Relaxed point defects in CaSnTeO6 (P312)

Each is one defect in a periodic cell, named by the atoms that it adds and removes. Nearby atoms may have rearranged, and its site needn't be the most stable one. Unless it was free, the lattice is the bulk crystal's, which may come from another functional.

Sn in place of one Ca atom (Ca7O48Sn9Te8, charge +2), loosely relaxed in r2SCAN:
72
Lattice="0 0 -10.0131 -5.2821 -9.1489 0 -10.5642 0 0" pbc="T T T"
Ca -7.917 -4.584 -10.003
Ca -2.668 -4.584 -10.005
Ca -5.295 -0.033 -10.005
Sn -0.008 -0.012 -10.006
O -12.52 -9.092 -8.657
O -7.069 -9.09 -8.704
O -14.903 -7.665 -8.706
O -7.03 -6.31 -8.652
O -12.181 -2.945 -8.661
O -9.755 -1.588 -8.709
O -9.498 -7.531 -8.636
O -12.341 -6.342 -8.638
O -9.891 -4.474 -8.64
O -4.595 -4.502 -8.613
O -6.886 -2.954 -8.613
O -4.402 -1.743 -8.616
Te -13.2 -7.677 -7.56
Te -7.912 -7.614 -7.559
Sn -5.304 -6.108 -7.562
Te -10.614 -3.059 -7.564
Sn -2.655 -1.553 -7.568
Sn -7.922 -1.536 -7.563
Sn -10.577 -6.117 -7.537
Te -5.294 -3.066 -7.511
O -13.923 -9.087 -6.471
O -8.59 -9.077 -6.527
O -11.621 -7.549 -6.463
O -6.332 -7.527 -6.469
O -14.13 -6.36 -6.529
O -8.815 -6.308 -6.463
O -11.293 -4.493 -6.467
O -9.009 -2.915 -6.532
O -11.478 -1.735 -6.473
O -5.999 -4.51 -6.44
O -3.689 -2.954 -6.442
O -6.193 -1.734 -6.439
Ca -7.931 -4.588 -4.998
Ca -2.655 -4.582 -4.997
Ca -5.287 -0.024 -5
Ca -0.014 -0.019 -4.997
O -4.588 -4.511 -3.56
O -6.896 -2.953 -3.557
O -4.391 -1.733 -3.557
O -12.564 -9.073 -3.468
O -7.23 -9.086 -3.523
O -14.82 -7.527 -3.527
O -9.527 -7.548 -3.532
O -7.02 -6.359 -3.463
O -12.335 -6.306 -3.534
O -9.86 -4.493 -3.531
O -12.142 -2.913 -3.466
O -9.674 -1.731 -3.526
Sn -10.572 -6.118 -2.459
Te -5.291 -3.067 -2.487
Te -7.95 -7.677 -2.431
Te -13.24 -7.609 -2.437
Sn -5.281 -6.107 -2.432
Te -10.536 -3.057 -2.434
Sn -7.933 -1.552 -2.432
Sn -2.663 -1.535 -2.428
O -11.654 -7.53 -1.359
O -8.81 -6.341 -1.355
O -11.261 -4.474 -1.361
O -5.992 -4.5 -1.384
O -3.7 -2.956 -1.383
O -6.185 -1.744 -1.385
O -14.082 -9.089 -1.289
O -8.633 -9.091 -1.336
O -6.245 -7.663 -1.29
O -14.121 -6.309 -1.341
O -8.968 -2.947 -1.34
O -11.396 -1.592 -1.288

Sn in place of one Te atom (Ca8O48Sn9Te7, charge -2), loosely relaxed in r2SCAN:
72
Lattice="0 0 -10.0131 -5.2821 -9.1489 0 -10.5642 0 0" pbc="T T T"
Ca -15.814 -9.113 -9.953
Ca -10.615 -9.145 -9.953
Ca -13.186 -4.624 -9.953
Ca -7.923 -4.576 -9.971
O -4.353 -7.487 -8.664
O -12.226 -6.216 -8.667
O -7.19 -0.032 -8.664
O -7.217 -9.062 -8.594
O -9.489 -7.52 -8.614
O -7.045 -6.278 -8.586
O -9.835 -4.486 -8.588
O -4.591 -4.462 -8.616
O -6.888 -2.967 -8.587
O -12.159 -2.943 -8.595
O -9.687 -1.749 -8.613
O -4.391 -1.724 -8.593
Sn -13.205 -7.626 -7.511
Te -7.923 -7.611 -7.511
Sn -10.592 -6.118 -7.513
Sn -5.252 -6.117 -7.512
Te -10.55 -3.061 -7.511
Te -5.296 -3.062 -7.511
Sn -7.923 -1.497 -7.51
Sn -2.64 -1.526 -7.512
O -8.626 -9.063 -6.427
O -11.492 -7.487 -6.36
O -6.355 -7.518 -6.409
O -8.801 -6.28 -6.436
O -3.617 -6.214 -6.36
O -11.256 -4.464 -6.41
O -6.009 -4.487 -6.435
O -8.958 -2.968 -6.435
O -3.685 -2.944 -6.43
O -6.157 -1.75 -6.408
O -11.455 -1.725 -6.428
O -8.656 -0.031 -6.357
Ca -15.797 -9.144 -5.071
Ca -10.594 -9.112 -5.07
Ca -13.224 -4.622 -5.07
Ca -7.922 -4.578 -5.053
O -12.493 -9.063 -3.58
O -7.214 -9.063 -3.588
O -14.803 -7.524 -3.58
O -9.514 -7.515 -3.588
O -12.317 -6.292 -3.579
O -7.034 -6.296 -3.586
O -9.855 -4.488 -3.587
O -4.582 -4.487 -3.59
O -12.162 -2.948 -3.589
O -6.878 -2.948 -3.587
O -9.672 -1.73 -3.589
O -4.393 -1.721 -3.588
Te -13.204 -7.628 -2.506
Te -7.922 -7.631 -2.504
Sn -10.564 -6.102 -2.505
Sn -5.282 -6.102 -2.505
Te -10.568 -3.052 -2.506
Te -5.278 -3.052 -2.506
Sn -7.923 -1.528 -2.506
Sn -2.641 -1.528 -2.505
O -13.917 -9.063 -1.432
O -8.631 -9.063 -1.421
O -11.605 -7.525 -1.431
O -6.33 -7.515 -1.421
O -14.092 -6.294 -1.432
O -8.812 -6.296 -1.423
O -11.263 -4.487 -1.42
O -5.991 -4.488 -1.423
O -8.967 -2.948 -1.424
O -3.684 -2.948 -1.421
O -11.453 -1.722 -1.422
O -6.174 -1.731 -1.421

Sn in place of one Te atom (Ca8O48Sn9Te7, charge -1, atomic moments summing to 0.8 μB), loosely relaxed in r2SCAN:
72
Lattice="0 0 -10.0131 -5.2821 -9.1489 0 -10.5642 0 0" pbc="T T T"
Ca -5.285 -9.141 -9.986
Ca -13.195 -4.577 -9.988
Ca -7.923 -4.578 -9.99
Ca -5.289 -0.011 -9.986
O -7.224 -9.063 -8.598
O -9.501 -7.519 -8.607
O -4.359 -7.516 -8.636
O -7.048 -6.283 -8.59
O -12.249 -6.193 -8.639
O -9.837 -4.481 -8.591
O -4.585 -4.473 -8.607
O -6.88 -2.967 -8.592
O -12.156 -2.937 -8.598
O -9.681 -1.737 -8.605
O -4.386 -1.729 -8.598
O -7.161 -0.021 -8.639
Sn -13.204 -7.627 -7.512
Te -7.922 -7.617 -7.511
Sn -10.564 -6.104 -7.511
Sn -5.279 -6.102 -7.511
Te -10.556 -3.057 -7.512
Te -5.289 -3.057 -7.512
Sn -7.921 -1.526 -7.513
Sn -2.641 -1.527 -7.511
O -8.62 -9.062 -6.425
O -11.486 -7.517 -6.385
O -6.343 -7.519 -6.416
O -8.796 -6.284 -6.432
O -3.595 -6.195 -6.386
O -11.262 -4.474 -6.418
O -6.007 -4.48 -6.432
O -8.963 -2.967 -6.433
O -3.688 -2.938 -6.426
O -11.459 -1.731 -6.425
O -6.165 -1.74 -6.416
O -8.687 -0.023 -6.385
Ca -10.559 -9.143 -5.036
Ca -7.922 -4.577 -5.033
Ca -2.652 -4.58 -5.037
Ca -10.559 -0.011 -5.036
O -12.498 -9.063 -3.588
O -7.222 -9.063 -3.589
O -14.801 -7.521 -3.588
O -9.516 -7.518 -3.587
O -12.315 -6.297 -3.588
O -7.033 -6.298 -3.589
O -9.858 -4.489 -3.59
O -4.58 -4.488 -3.588
O -12.157 -2.942 -3.59
O -6.878 -2.945 -3.59
O -9.672 -1.727 -3.588
O -4.389 -1.728 -3.59
Te -13.205 -7.627 -2.505
Te -7.923 -7.628 -2.504
Sn -10.564 -6.102 -2.505
Sn -5.282 -6.102 -2.505
Te -10.564 -3.053 -2.506
Te -5.282 -3.054 -2.506
Sn -7.923 -1.528 -2.505
Sn -2.641 -1.528 -2.505
O -13.912 -9.062 -1.423
O -8.625 -9.063 -1.419
O -11.609 -7.521 -1.422
O -6.329 -7.518 -1.422
O -14.094 -6.298 -1.423
O -8.814 -6.299 -1.42
O -11.266 -4.488 -1.423
O -5.988 -4.489 -1.421
O -8.968 -2.946 -1.421
O -3.688 -2.942 -1.42
O -11.456 -1.729 -1.42
O -6.173 -1.728 -1.423

One Ca vacancy (Ca15O96Sn16Te16, charge -2), relaxed in r2SCAN:
143
Lattice="-7.9232 4.5744 -10.0131 7.9232 -4.5744 -10.0131 -13.2053 -4.5744 0" pbc="T T T"
O -6.862 -2.941 -18.6
O -4.386 -1.729 -18.614
O -2.028 0.105 -18.621
Te -10.566 -3.035 -17.525
Te -5.263 -3.043 -17.52
Sn -7.911 -1.525 -17.513
Sn -2.61 -1.507 -17.546
O -11.262 -4.481 -16.434
O -5.979 -4.479 -16.436
O -14.261 -2.944 -16.434
O -8.966 -2.922 -16.419
O -3.674 -2.933 -16.44
O -11.449 -1.71 -16.408
O -6.16 -1.717 -16.432
O -0.881 -1.734 -16.428
O -3.361 0.083 -16.406
Ca -13.209 -4.569 -15.049
Ca -7.936 -4.588 -15.029
Ca -5.278 0.015 -15.01
O -7.036 -6.282 -13.635
O -9.879 -4.481 -13.612
O -4.581 -4.503 -13.599
O -6.876 -2.957 -13.608
O -12.17 -2.939 -13.595
O -1.601 -2.94 -13.598
O 3.687 -2.92 -13.62
O -14.954 -1.726 -13.596
O -9.679 -1.73 -13.603
O -4.393 -1.734 -13.604
O 0.874 -1.712 -13.598
O -12.499 0.085 -13.597
O -7.237 0.074 -13.62
O -1.942 0.09 -13.593
O -4.24 1.643 -13.588
Te -7.919 -7.607 -12.514
Sn -5.284 -6.137 -12.494
Te -5.28 -3.071 -12.519
Te -10.571 -3.05 -12.517
Te -0.007 -3.045 -12.514
Sn -18.509 -1.507 -12.488
Sn -13.21 -1.521 -12.509
Sn -7.919 -1.538 -12.527
Sn -2.651 -1.524 -12.514
Sn 2.632 -1.525 -12.529
Te -7.939 1.516 -12.513
Te -2.651 1.528 -12.509
O -3.49 -6.262 -11.479
O 4.525 -4.472 -11.473
O -6.311 1.576 -11.472
O -6.39 -7.446 -11.419
O -8.852 -6.279 -11.439
O -11.285 -4.483 -11.438
O -5.981 -4.488 -11.427
O -0.704 -4.482 -11.436
O -8.971 -2.961 -11.44
O -14.252 -2.945 -11.428
O -3.683 -2.949 -11.433
O 1.584 -2.933 -11.429
O -16.73 -1.728 -11.419
O -11.456 -1.721 -11.425
O -6.168 -1.737 -11.439
O -0.9 -1.719 -11.427
O -8.621 0.044 -11.436
O -13.916 0.098 -11.435
O -3.348 0.085 -11.423
O -11.614 1.629 -11.423
O -8.843 2.758 -11.414
Ca -7.918 -4.607 -10.017
Ca -2.647 -4.612 -10.014
Ca 2.67 -4.565 -10.009
Ca -15.871 0.019 -10.015
Ca -10.537 0.021 -10.012
Ca -5.312 0.009 -10.01
Ca -0.004 0.001 -10.013
O -4.17 -7.448 -8.611
O -7.071 -6.261 -8.555
O -1.708 -6.283 -8.591
O -9.875 -4.483 -8.597
O -4.579 -4.483 -8.603
O 0.717 -4.477 -8.587
O -6.885 -2.959 -8.585
O -12.168 -2.937 -8.599
O -1.597 -2.944 -8.601
O 3.653 -2.92 -8.588
O -14.954 -1.721 -8.603
O -9.677 -1.728 -8.59
O -4.402 -1.725 -8.591
O 0.881 -1.712 -8.589
O -7.221 0.041 -8.582
O -17.727 0.099 -8.552
O -12.494 0.086 -8.593
O -1.936 0.088 -8.598
O -4.229 1.626 -8.605
O -6.998 2.753 -8.605
O -9.527 1.576 -8.547
Sn -5.275 -6.135 -7.539
Te -5.284 -3.069 -7.508
Te 5.269 -3.065 -7.513
Te -10.573 -3.049 -7.512
Te -0.005 -3.046 -7.509
Sn -13.212 -1.52 -7.512
Sn -7.924 -1.539 -7.493
Sn -2.648 -1.526 -7.517
Sn 2.635 -1.521 -7.497
Te -7.901 1.513 -7.504
Te -2.65 1.529 -7.516
Sn -5.309 3.056 -7.536
O -8.833 -6.31 -6.407
O -11.288 -4.478 -6.429
O -5.971 -4.508 -6.427
O -0.702 -4.479 -6.424
O -8.98 -2.957 -6.423
O -14.256 -2.942 -6.432
O -3.684 -2.945 -6.429
O 1.581 -2.931 -6.414
O -16.749 -1.726 -6.437
O -11.461 -1.72 -6.428
O -6.17 -1.747 -6.411
O -0.9 -1.717 -6.431
O -8.608 0.072 -6.399
O -3.343 0.087 -6.43
O -6.309 1.612 -6.39
Ca -7.917 -4.592 -5.011
Ca -2.643 -4.575 -5.006
Ca -10.563 -0.002 -5.006
Ca -5.265 0 -5.002
Ca -0.008 -0.002 -4.977
O -9.836 -4.494 -3.621
O -1.604 -2.955 -3.618
O -12.146 -2.946 -3.599
O -6.856 -2.934 -3.602
O -9.651 -1.733 -3.614
O -4.365 -1.728 -3.587
O 0.889 -1.732 -3.591
O -7.214 0.103 -3.59
O -1.943 0.096 -3.593
Te -10.545 -3.065 -2.508
Te -5.268 -3.041 -2.505
Sn -7.914 -1.52 -2.519
Sn -2.608 -1.515 -2.474
O -11.17 -4.467 -1.407
O -8.931 -2.919 -1.431
O -6.164 -1.709 -1.429
